Relaxed structures: Os3Mg on amorphous ZrO2

The learned potential PET-MAD made the oxide and the electrode by melting and quenching. DFT then relaxed the atoms toward forces of 0.1 eV/Å.

A periodic stack of oxide and electrode (Mg19O84Os55Zr42), relaxed in r2SCAN:
200
Lattice="10.5 0 0 0 10.5 0 0 0 26.1814" pbc="T T T"
Zr 4.282 5.377 0
Zr 6.365 8.425 0.056
Zr 1.909 7.933 0.275
Zr 9.438 0.281 0.373
Zr 2.108 2.744 0.356
Zr 7.298 3.167 0.477
Zr 9.3 6.056 0.789
O 5.876 4.64 0.879
O 0.564 9.528 0.925
O 5.727 10.14 0.99
O 0.53 1.535 1.28
O 0.772 4.081 1.295
O 3.267 6.684 1.415
O 0.574 6.813 1.353
O 3.185 1.381 1.471
O 5.766 2.08 1.483
O 3.264 4.109 1.493
O 8.669 4.327 1.54
O 2.984 9.188 1.485
O 8.37 1.715 1.796
O 8.274 9.53 1.848
O 5.837 7.543 1.856
Zr 1.721 0.123 2.348
Zr 6.804 0.408 2.531
Zr 10.019 3.004 2.612
Zr 1.88 5.396 2.557
O 8.484 6.863 2.598
Zr 4.638 3.193 2.856
Zr 4.129 8.177 2.907
O 5.401 9.691 3.545
O 5.957 4.401 3.605
Zr 6.741 6.239 3.622
O 0.242 4.7 3.663
Zr 8.908 8.608 3.664
O 0.873 1.72 3.782
O 0.287 9.568 3.81
O 2.364 7.04 3.876
O 5.999 1.677 4.008
O 3.057 4.489 3.992
O 3.525 2.002 4.071
O 8.394 0.207 4.232
O 2.911 9.664 4.177
O 4.891 6.821 4.252
O 9.039 3.019 4.531
O 7.366 8.057 4.816
Zr 4.472 0.422 4.979
O 10.141 7.248 5.113
Zr 1.401 8.292 5.237
Zr 10.326 0.715 5.286
O 7.684 5.462 5.319
Zr 7.515 1.977 5.372
Zr 2.33 3.009 5.516
Zr 9.733 5.098 5.545
Zr 3.555 5.91 5.598
O 6.175 0.041 6.168
O 1.36 4.883 6.154
O 0.751 2.13 6.443
O 3.892 4.069 6.428
O 0.9 9.884 6.43
O 3.349 1.335 6.496
O 2.634 7.405 6.613
O 8.799 1.091 6.687
O 6.316 2.806 6.728
Zr 6.378 8.54 6.724
O 5.254 6.662 6.812
Zr 6.625 4.903 7.134
Mg 4.461 2.539 7.67
Mg 2.358 0.077 7.827
Mg 7.075 0.892 8.023
Mg 10.086 1.998 8.062
Mg 1.073 5.115 8.2
Os 8.803 4.605 8.418
Mg 9.599 8.27 8.424
Mg 3.904 7.365 8.513
Os 7.058 8.884 9.342
Os 7.115 6.426 9.434
Os 4.92 10.052 9.367
Os 8.181 2.731 9.866
Os 3.029 3.876 9.867
Os 3.046 1.487 10.127
Os 5.622 2.374 10.126
Os 8.778 0.261 10.188
Os 0.732 9.985 10.211
Os 1.22 7.314 10.253
Os 5.068 5.155 10.376
Os 9.549 5.886 10.383
Os 3.139 9.169 10.71
Os 0.485 2.11 10.881
Os 1.226 4.804 11.198
Os 9.422 8.279 11.166
Os 5.431 7.733 11.354
Os 4.928 0.675 11.829
Os 3.117 6.788 11.758
Os 6.657 3.819 11.922
Os 9.264 3.785 11.867
Os 7.23 9.447 11.955
Os 7.598 6.266 12.066
Os 2.048 0.539 12.236
Os 7.618 1.445 12.292
Os 9.981 0.177 12.508
Mg 3.444 3.132 12.459
Os 5.163 5.607 12.821
Mg 1.125 8.352 12.926
Os 3.884 8.996 13.179
Os 9.751 6.034 13.439
Os 0.461 2.679 13.459
Os 1.776 5.136 13.613
Os 8.876 8.498 13.731
Os 6.233 7.749 13.872
Os 5.803 2.458 13.967
Os 6.072 10.436 14.077
Os 8.433 3.042 14.201
Os 3.636 0.876 14.26
Os 7.364 5.306 14.472
Os 3.588 6.843 14.529
Os 8.571 0.447 14.709
Os 1.041 0.505 14.727
Os 4.299 4.312 14.923
Os 2.23 2.857 15.267
Os 0.762 7.132 15.317
Os 0.055 4.546 15.414
Os 2.305 9.059 15.552
Os 4.798 8.924 15.718
Os 8.729 6.865 15.79
Os 10.016 2.06 15.988
Os 5.529 6.263 16.028
Os 7.392 9.073 15.963
Os 6.316 3.57 16.134
Os 10.155 9.363 16.054
Os 2.377 5.332 16.257
Mg 4.709 1.426 16.599
Mg 8.543 4.342 17.208
Mg 7.62 1.381 17.341
Mg 1.484 0.372 17.574
Mg 3.337 7.348 17.624
Mg 1.258 3.531 17.821
Mg 0.149 6.539 17.808
Mg 4.403 4.362 17.921
Mg 6.862 7.051 18.106
Mg 8.683 9.495 18.526
O 8.011 0.739 19.192
O 2.142 0.185 19.513
O 2.7 7.233 19.564
O 10.157 6.199 19.694
O 4.423 4.65 19.987
O 6.495 6.604 20.04
O 1.548 4.038 20.122
O 8.179 3.802 20.213
O 4.895 9.565 20.279
Zr 1.645 1.921 20.474
O 8.38 8.589 20.467
Zr 2.88 9.008 20.452
O 10.161 2.298 20.604
Zr 6.364 4.653 20.607
Zr 10.035 4.449 20.847
Zr 8.204 1.584 20.922
Zr 2.914 5.599 20.971
Zr 9.947 7.558 21.208
Zr 6.322 8.336 21.195
O 0.984 8.945 21.301
O 3.409 2.059 21.41
O 6.188 2.448 21.358
Zr 4.967 0.605 21.723
O 4.092 7.267 21.849
O 6.952 10.418 21.932
O 1.115 6.221 22
O 8.918 5.966 22.087
O 9.452 0.466 22.352
O 3.165 9.885 22.382
O 6.372 4.969 22.59
O 1.323 1.391 22.698
O 10.442 3.901 22.737
O 2.874 4.496 22.772
O 8.196 2.521 22.965
O 7.028 7.907 23.162
O 9.841 8.38 23.223
Zr 1.087 9.825 23.193
Zr 8.318 9.659 23.437
O 4.814 1.612 23.539
Zr 2.952 2.537 23.472
Zr 6.417 3.063 23.493
Zr 4.206 8.362 23.618
Zr 10.023 2.133 23.784
Zr 1.104 5.275 23.844
Zr 7.959 6.066 23.892
O 2.178 8.665 24.503
O 10.355 0.138 24.663
O 1.248 3.267 24.694
O 7.362 4.385 24.862
O 9.854 5.748 24.9
O 5.123 9.673 24.872
O 2.808 1.207 25.135
O 6.471 1.936 25.248
O 3.916 3.556 25.224
O 5.049 7.068 25.209
O 2.297 6.088 25.282
O 7.925 9.79 25.395
O 9.117 2.172 25.587
O 7.886 7.038 25.844
Zr 4.764 0.968 25.863

A periodic stack of oxide and electrode (Mg19O84Os55Zr42), relaxed in r2SCAN:
200
Lattice="10.5 0 0 0 10.5 0 0 0 26.6173" pbc="T T T"
Zr 6.766 5.02 0.026
O 10.454 8.061 0.073
Zr 6.762 8.182 0.386
Zr 4.123 10.187 0.513
Zr 8.092 1.545 0.587
Zr 3.762 3.074 0.825
O 0.3 4.915 0.834
O 7.304 10.128 1.012
O 5.825 6.376 1.128
O 7.403 3.498 1.167
O 1.903 2.344 1.328
Zr 9.883 6.508 1.342
O 2.285 9.926 1.402
O 9.838 2.362 1.464
O 4.992 8.673 1.573
O 4.687 1.3 1.811
O 2.363 7.234 1.887
O 8.085 7.898 1.982
O 10.398 10.249 2.043
O 4.058 4.537 2.185
Zr 4.216 6.93 2.49
O 8.664 5.394 2.641
Zr 8.463 9.706 2.695
O 7.804 1.382 2.771
Zr 0.807 1.737 2.866
Zr 1.562 8.704 3.018
Zr 8.153 3.454 3.187
O 10.387 7.433 3.192
Zr 5.747 1.08 3.718
O 6.084 3.139 3.792
O 3.482 8.486 3.812
O 6.697 9.793 3.879
O 2.483 2.758 3.964
O 10.038 2.898 4.038
O 1.398 0.208 4.168
Zr 4.26 4.252 4.208
O 5.232 6.089 4.201
O 2.693 5.619 4.331
Zr 8.909 6.406 4.44
O 9.233 9.711 4.604
O 4.095 0.531 4.863
O 8.306 4.53 4.965
O 1.375 8.37 5.439
O 7.605 7.548 5.498
O 10.386 5.782 5.642
O 6.655 1.152 5.729
Zr 2.674 1.877 5.706
Zr 3.518 9.188 5.71
Zr 7.423 9.772 5.843
Zr 0.27 10.141 5.876
O 4.319 3.029 5.97
Zr 10.085 3.634 6.017
Zr 1.887 6.173 5.956
O 0.553 1.732 6.197
Zr 5.701 6.89 6.184
O 3.643 7.213 6.377
O 5.522 9.01 6.4
O 1.793 4.194 6.608
O 6.023 4.943 6.626
O 8.527 2.824 6.907
Zr 6.425 3.005 6.909
O 2.322 10.466 6.853
O 9.074 10.216 7.03
Mg 9.021 1.347 8.133
Mg 2.684 4.067 8.468
Os 5.773 5.596 8.646
Mg 1.753 0.445 8.717
Mg 6.502 8.167 9.431
Os 6.362 3.146 9.637
Mg 4.652 0.201 9.72
Os 10.385 5.065 9.78
Os 9.477 7.516 9.817
Os 0.687 2.617 9.852
Os 7.927 5.199 9.868
Os 4.014 6.264 10.106
Os 7.309 0.509 10.349
Os 1.476 6.944 10.323
Os 8.741 2.656 10.5
Os 9.925 0.276 10.575
Os 3.016 2.065 10.795
Os 2.198 9.852 11.044
Os 2.17 4.597 11.107
Os 4.621 4.029 11.376
Os 3.998 8.286 11.504
Os 8.273 8.944 11.466
Mg 6.269 6.597 11.747
Os 5.676 1.754 11.77
Os 0.247 8.577 11.812
Os 8.973 6.16 11.986
Os 10.435 3.758 12.138
Os 7.314 4.058 12.162
Os 5.925 9.746 12.176
Os 0.987 1.327 12.355
Os 3.516 0.608 12.85
Mg 8.346 1.258 12.832
Os 1.121 6.354 12.811
Os 3.704 5.903 12.938
Os 2.726 3.147 13.263
Os 2.378 8.733 13.589
Os 5.378 3.668 13.784
Os 9.119 7.859 13.884
Os 4.983 7.963 13.973
Os 5.632 1.059 14.335
Os 9.895 5.244 14.296
Os 7.301 6.007 14.263
Os 7.341 9.428 14.293
Mg 10.321 10.156 14.339
Os 10.398 2.578 14.394
Os 7.926 3.443 14.576
Os 2.051 0.974 14.853
Os 2.224 5.33 14.947
Os 4.946 5.768 15.258
Os 0.682 7.296 15.337
Os 3.898 9.841 15.347
Os 8.288 1.169 15.623
Os 3.187 7.551 15.94
Os 1.891 3.096 16.1
Os 8.876 6.676 16.226
Os 6.488 7.769 16.247
Os 6.189 2.657 16.346
Os 3.989 1.509 16.583
Os 6.195 10.285 16.627
Os 6.872 4.98 16.726
Mg 1.355 9.577 16.747
Os 10.431 1.338 16.883
Mg 9.671 4.01 16.863
Os 4.031 4.146 16.877
Mg 8.894 9.328 16.97
Mg 1.694 5.857 17.612
Os 4.68 6.538 17.813
Mg 3.811 9.163 18.119
Mg 7.926 2.046 18.256
Mg 2.69 2.375 18.712
Mg 8.38 6.482 18.742
Mg 6.283 8.562 19.046
Mg 5.431 1.237 19.074
Mg 5.482 4.414 19.25
Zr 10.453 1.349 19.526
O 1.602 5.867 19.562
O 6.5 2.824 19.762
Zr 3.413 6.624 20.098
O 8.405 1.154 20.154
O 1.476 2.726 20.236
O 7.84 8.052 20.162
O 3.526 8.865 20.162
O 9.271 5.705 20.345
O 10.258 9.887 20.332
O 3.853 1.554 20.372
O 6.03 10.155 20.448
Zr 0.461 4.519 20.668
O 4.227 4.749 20.813
Zr 7.902 2.996 21.171
Zr 8.112 9.897 21.16
Zr 4.186 10.246 21.45
Zr 8.185 6.638 21.74
Zr 3.359 3.114 21.758
O 7.11 4.795 22.002
O 9.697 3.647 22.096
O 1.906 4.749 22.087
Zr 0.507 9.454 22.127
O 1.768 7.886 22.179
O 2.19 0.088 22.445
O 6.263 7.24 22.431
O 9.214 8.287 22.446
O 9.541 0.436 22.633
O 4.5 1.437 23.011
O 7.067 10.081 22.955
O 7.574 2.282 23.14
O 4.273 9.093 23.173
O 2.206 2.719 23.432
O 4.455 3.943 23.423
Zr 5.648 5.58 23.481
O 8.923 6.022 23.614
Zr 8.909 3.953 23.932
O 3.689 6.364 23.922
Zr 2.511 8.019 23.999
Zr 6.089 8.633 24
Zr 2.18 4.801 24.176
Zr 8.451 0.487 24.294
Zr 2.681 0.982 24.259
O 0.448 9.161 24.332
Zr 5.621 2.462 24.497
O 0.281 4.212 24.65
O 6.921 4.316 24.619
O 1.162 6.616 24.626
Zr 9.685 7.534 24.769
O 7.987 8.793 25.047
O 6.122 6.794 25.092
O 6.887 1.269 25.497
O 9.06 2.663 25.537
O 2.69 9.584 25.502
O 1.184 1.291 25.573
O 4.102 1.447 25.744
O 5.41 9.305 25.773
O 2.523 3.904 25.989
O 9.369 0.239 26.119
O 5.195 3.752 26.176
O 8.426 6.34 26.399
Zr 0.503 3.187 26.465
Zr 0.731 9.973 26.514

A periodic stack of oxide and electrode (Mg19O84Os55Zr42), relaxed in r2SCAN:
200
Lattice="10.5 0 0 0 10.5 0 0 0 26.3761" pbc="T T T"
O 4.011 10.103 0.028
Zr 3.269 8.243 0.052
O 8.446 4.103 0.178
O 0.324 0.372 0.309
Zr 7.364 2.337 0.403
Zr 5.874 5.974 0.398
Zr 1.608 5.398 0.468
O 6.453 8.1 0.566
Zr 1.553 1.989 0.741
O 8.013 0.354 0.812
O 5.447 1.502 0.792
O 3.77 6.233 0.891
O 1.461 7.475 0.861
O 5.906 4.058 1.132
O 7.74 6.181 1.327
O 9.048 8.729 1.683
O 0.128 5.51 1.839
O 3.001 1.259 1.945
Zr 4.231 3.225 1.919
O 2.127 3.874 1.873
Zr 9.603 0.31 2.117
O 3.76 8.642 2.118
Zr 4.706 0.031 2.15
O 8.512 2.477 2.191
Zr 8.806 4.717 2.197
O 0.555 1.671 2.574
Zr 0.237 7.594 2.563
Zr 7.367 7.724 2.706
O 5.749 6.481 2.797
O 6.446 9.725 2.997
O 0.673 9.553 3.071
Zr 3.73 6.897 3.189
O 5.099 2.031 3.272
O 3.944 4.749 3.386
O 9.086 6.798 3.451
O 1.748 6.602 3.642
O 7.376 4.245 3.739
Zr 1.845 0.662 3.95
O 10.042 3.976 3.929
Zr 1.516 4.333 3.929
O 8.877 0.517 4.036
O 3.751 0.047 4.13
Zr 8.513 2.563 4.384
O 2.354 2.57 4.497
Zr 5.748 5.125 4.589
O 7.098 7.96 4.775
Zr 7.2 10.032 4.927
O 4.473 6.823 5.055
O 6.861 1.63 5.228
Zr 4.794 1.593 5.284
O 1.992 4.955 5.802
O 1.181 0.159 5.852
O 4.936 3.693 5.862
O 9.511 2.308 6.126
O 7.041 5.574 6.1
O 8.665 9.379 6.199
O 5.574 10.123 6.196
Zr 8.251 7.236 6.432
Mg 4.871 8.134 6.527
O 2.894 8.504 6.71
Zr 9.889 0.393 6.82
O 3.436 1.498 6.767
Mg 2.972 3.51 6.817
Zr 1.819 6.727 6.825
O 10.259 6.837 6.862
Mg 6.14 4.45 7.427
Zr 2.484 10.354 7.551
Mg 9.335 3.271 7.851
Mg 6.31 10.266 8.12
Os 6.927 7.603 8.724
Mg 10.217 6.791 8.893
Os 2.696 5.538 9.101
Os 8.631 0.74 9.225
Os 6.97 2.607 9.222
Os 0.529 1.673 9.405
Os 0.285 9.58 9.469
Os 2.836 2.81 9.681
Os 4.83 6.873 9.664
Os 0.613 4.303 9.772
Os 4.923 4.321 9.783
Os 2.38 8.023 9.842
Os 4.857 1.408 9.927
Mg 7.686 5.279 9.911
Os 8.443 8.752 10.099
Os 2.553 0.302 10.313
Os 4.713 9.375 10.485
Os 9.05 2.968 10.685
Os 6.904 0.005 11.02
Os 10.279 7.646 11.434
Os 9.79 0.673 11.569
Os 2.021 6.057 11.552
Os 6.089 3.042 11.654
Os 1.356 2.443 11.783
Os 10.078 5.098 11.891
Os 5.601 5.618 11.944
Os 3.478 3.864 12.028
Os 1.419 9.424 12.024
Os 7.922 6.794 12.156
Os 3.488 8.076 12.261
Os 6.107 8.446 12.528
Mg 4.826 0.991 12.674
Os 7.626 1.425 12.865
Os 7.718 4.313 13.104
Mg 8.788 9.215 13.163
Os 9.809 2.762 13.283
Os 1.422 4.442 13.621
Os 0.726 0.53 13.705
Os 3.569 5.937 13.665
Os 2.74 2.217 13.969
Os 5.107 3.815 13.988
Mg 1.252 7.903 14.065
Mg 3.193 10.053 14.223
Mg 9.511 6.26 14.261
Mg 6.573 6.106 14.727
Os 6.622 10.132 14.659
Os 4.741 8.06 14.943
Os 8.966 1.04 15.095
Os 6.744 2.398 15.165
Os 8.868 3.807 15.502
Os 0.692 2.655 15.583
Os 3.042 3.926 15.78
Os 2.579 6.529 15.847
Os 8.743 9.05 15.863
Os 0.558 10.162 16.007
Os 0.522 5.058 16.289
Os 2.676 1.148 16.391
Os 0.286 7.622 16.511
Os 6.544 8.172 16.55
Os 8.546 6.419 16.627
Os 2.648 8.952 16.596
Os 4.854 10.347 16.564
Os 4.948 2.372 16.68
Mg 7.451 0.429 17.328
Mg 4.788 6.196 17.39
Mg 7.218 4.062 17.585
Mg 2.274 3.407 18.307
Mg 2.088 6.568 18.68
Zr 4.163 9.041 18.907
O 4.019 7.084 19.003
Mg 9.185 6.984 19.083
O 7.277 0.572 19.236
O 7.233 3.341 19.407
Zr 5.612 1.957 19.457
O 3.793 2.875 19.471
O 2.103 4.789 19.884
O 0.582 7.1 19.961
O 4.726 0.191 20.259
O 2.562 9.267 20.383
O 9.114 5.542 20.52
O 8.186 8.133 20.472
O 10.199 10.356 20.636
Zr 8.128 10.17 20.711
O 10.315 3.332 20.964
Zr 8.197 3.733 21.079
Zr 0.625 5.28 21.175
Zr 0.795 8.705 21.191
Zr 3.51 3.606 21.305
O 5.514 2.887 21.475
O 8.516 1.628 21.602
O 2.363 1.838 21.602
Zr 3.429 0.013 21.824
Zr 0.224 1.524 21.923
O 7.02 5.22 21.978
Zr 8.231 6.848 22.115
O 6.94 10.173 22.332
O 4.432 5.299 22.394
O 1.639 7.039 22.425
O 4.277 8.411 22.359
O 1.971 4.418 22.485
O 9.864 8.09 22.599
O 1.493 10.181 22.666
O 9.73 5.552 23.121
O 7.949 3.379 23.286
Zr 3.462 6.746 23.277
Zr 5.889 4.046 23.388
O 9.706 0.411 23.486
O 4.45 0.216 23.595
Zr 7.814 1.251 23.622
O 0.297 2.8 23.603
O 3.971 3.001 23.637
O 7.209 7.631 23.656
Zr 5.77 8.992 23.653
Zr 0.297 7.123 24.226
Zr 2.137 3.461 24.28
Zr 0.698 10.258 24.72
O 6.202 2.306 24.759
Zr 9.459 3.988 24.779
O 2.308 5.647 24.819
O 1.878 8.537 24.817
O 5.988 5.25 24.945
O 4.514 7.643 24.891
O 6.913 10.221 24.907
O 2.134 1.298 25.05
O 9.769 8.688 25.198
Zr 4.393 1.392 25.29
O 8.752 2.01 25.299
O 10.288 5.806 25.593
O 0.792 3.581 25.982
Zr 8.021 9.096 26.184
O 3.4 3.024 26.259

A periodic stack of oxide and electrode (Mg19O84Os55Zr42), relaxed in r2SCAN:
200
Lattice="10.5 0 0 0 10.5 0 0 0 26.4856" pbc="T T T"
Zr 9.347 8.91 0.262
Zr 7.204 5.787 0.406
Zr 3.91 7.445 0.416
O 1.399 2.851 0.518
Zr 9.977 3.859 0.668
Zr 6.329 2.574 0.776
O 5.091 9.113 0.769
O 0.903 5.307 0.991
O 7.864 7.689 1.01
O 0.121 0.03 1.116
O 2.133 8.246 1.057
O 2.671 0.787 1.258
O 5.376 6.404 1.337
O 8.356 2.734 1.384
O 3.588 3.825 1.585
O 5.419 1.016 1.752
O 8.174 10.143 1.831
O 6.414 4.357 1.891
O 8.73 5.333 1.995
O 10.213 7.968 1.958
Zr 1.227 6.552 2.381
Zr 6.282 9.74 2.359
Zr 1.917 9.768 2.397
Zr 2.096 2.678 2.615
Zr 9.45 1.132 2.672
O 10.46 2.989 2.666
O 3.293 6.77 2.685
Zr 4.615 5.092 2.788
Zr 8.574 7.189 3.063
Zr 7.797 3.938 3.382
O 3.775 9.589 3.39
O 1.056 0.84 3.5
O 7.71 1.929 3.529
O 6.677 8.059 3.503
O 2.104 4.513 3.649
O 3.475 2.073 4.018
O 0.04 6.202 4.02
O 5.738 3.793 4.059
O 1.5 8.478 4.079
O 7.806 5.747 4.404
O 6.293 10.495 4.36
O 9.339 0.519 4.633
Zr 3.504 7.63 4.69
O 4.486 5.856 4.779
O 8.911 8.251 4.803
Zr 4.281 0.509 4.895
Zr 7.647 1.436 5.524
Zr 1.292 4.75 5.452
Zr 0.627 0.762 5.646
O 8.059 3.457 5.572
Zr 0.214 7.759 5.605
Zr 6.856 8.681 5.57
Zr 4.88 3.86 5.849
O 4.766 8.773 5.752
O 0.621 2.865 5.853
O 2.06 6.725 5.886
O 2.642 0.232 6.069
O 5.513 1.811 6.198
O 2.972 4.046 6.439
Zr 7.91 5.41 6.4
O 10.017 5.869 6.612
O 0.139 9.488 6.655
O 7.192 7.192 6.784
O 7.412 10.247 6.822
O 6.081 4.726 7.129
Mg 10.25 2.665 7.674
Mg 9.173 10.186 8.045
Mg 2.72 10.414 8.004
Mg 2.657 3.178 8.185
Mg 5.975 0.724 8.255
Mg 10.031 5.563 8.626
Mg 5.756 5.193 9.03
Mg 2.355 5.996 9.653
Os 1.225 1.386 9.876
Os 3.831 1.305 9.966
Mg 8.799 2.263 9.987
Os 0.78 3.796 10.15
Os 3.858 3.806 10.44
Os 4.749 9.16 10.36
Mg 1.939 8.982 10.482
Os 7.174 9.935 10.46
Os 8.173 4.902 10.683
Os 7.104 7.193 10.739
Os 9.998 10.334 10.736
Os 6.246 2.662 10.808
Mg 10.056 7.117 10.982
Os 4.176 6.8 11.396
Os 5.881 4.975 11.812
Os 5.36 0.558 11.988
Os 2.7 0.675 12.174
Os 7.998 0.969 12.238
Os 2.258 4.421 12.248
Mg 0.252 1.843 12.344
Os 8.569 8.848 12.271
Os 10.212 4.665 12.355
Os 5.931 8.502 12.537
Os 1.821 6.871 12.681
Os 4.548 2.836 12.837
Os 8.086 3.337 12.799
Os 3.373 8.858 12.894
Os 0.563 9.274 12.918
Os 7.564 6.452 13.254
Os 9.914 7.077 13.866
Os 2.28 2.775 14.174
Mg 3.991 5.939 14.176
Os 6.667 0.458 14.327
Os 6.352 4.353 14.338
Os 9.313 0.413 14.397
Os 4.018 0.826 14.498
Os 10.151 3.115 14.506
Os 0.999 5.285 14.621
Os 1.436 0.29 14.749
Os 7.693 8.687 14.698
Os 4.996 8.885 14.803
Os 2.022 8.078 15.064
Os 4.512 3.158 15.418
Os 7.906 2.554 15.479
Os 8.649 5.163 15.491
Os 6.334 6.621 15.655
Os 10.204 8.93 15.74
Os 8.078 0.068 16.59
Os 5.731 1.221 16.62
Os 10.44 1.341 16.577
Os 2.099 3.864 16.564
Os 2.731 1.34 16.676
Os 3.777 7.747 16.73
Os 6.565 4.301 16.992
Os 4.001 5.33 16.995
Os 8.41 7.494 16.965
Os 10.253 3.792 17.126
Mg 0.739 6.497 17.089
Os 6.153 8.948 17.064
Mg 1.654 9.487 17.779
Os 4.132 10.479 18.083
Mg 4.437 2.957 18.24
Os 8.389 5.42 18.186
Mg 8.194 2.247 18.304
Mg 5.936 6.661 18.547
Mg 9.517 9.324 18.543
Zr 6.602 9.846 19.555
O 0.66 9.188 19.663
Zr 3.181 5.218 19.807
Zr 10.228 4.095 19.984
O 2.854 7.33 20.05
O 3.733 3.161 20.079
O 4.497 9.63 20.071
O 8.609 10.206 20.075
O 1.043 5.645 20.16
O 8.807 2.451 20.306
O 8.646 5.381 20.266
O 5.059 5.951 20.273
O 6.551 7.907 20.324
Zr 4.003 1.194 20.54
O 6.061 1.162 20.832
Zr 10.171 0.583 21.019
O 0.889 2.311 21.074
Zr 1.134 7.744 21.051
Zr 4.531 7.83 21.07
Zr 7.147 6.16 21.404
Zr 7.384 2.358 21.724
O 6.486 4.143 21.787
O 2.812 4.989 22.022
O 3.045 0.683 22.225
O 0.384 9.589 22.214
O 2.714 7.926 22.523
O 5.124 9.123 22.536
O 8.831 0.834 22.625
O 10.293 4.131 22.586
O 10.344 7.092 22.576
Zr 1.643 3.461 22.721
O 7.723 8.046 22.725
O 5.356 6.518 22.83
O 8.047 5.532 23.211
Zr 9.448 8.809 23.507
Zr 3.421 9.723 23.528
O 7.254 2.64 23.744
Zr 3.353 6.12 23.795
Zr 6.332 4.593 23.939
Zr 9.956 5.62 23.994
Zr 6.213 8.362 24.12
O 4.287 4.329 24.168
O 1.521 5.1 24.293
O 1.959 2.474 24.5
Zr 8.365 1.167 24.724
O 5.106 10.215 24.66
O 4.013 7.897 24.824
O 7.863 9.457 24.911
O 10.137 10.309 25.034
O 9.874 7.645 25.149
O 6.465 6.588 25.189
O 2.603 10.399 25.291
O 9.79 2.296 25.635
O 9.066 5.082 25.799
Zr 1.049 1.067 25.921
Zr 3.01 3.784 25.905
O 6.567 4.074 25.874
O 3.303 5.776 25.976
O 6.946 1.142 26.066
O 4.458 2.377 26.081
Zr 4.387 0.401 26.403
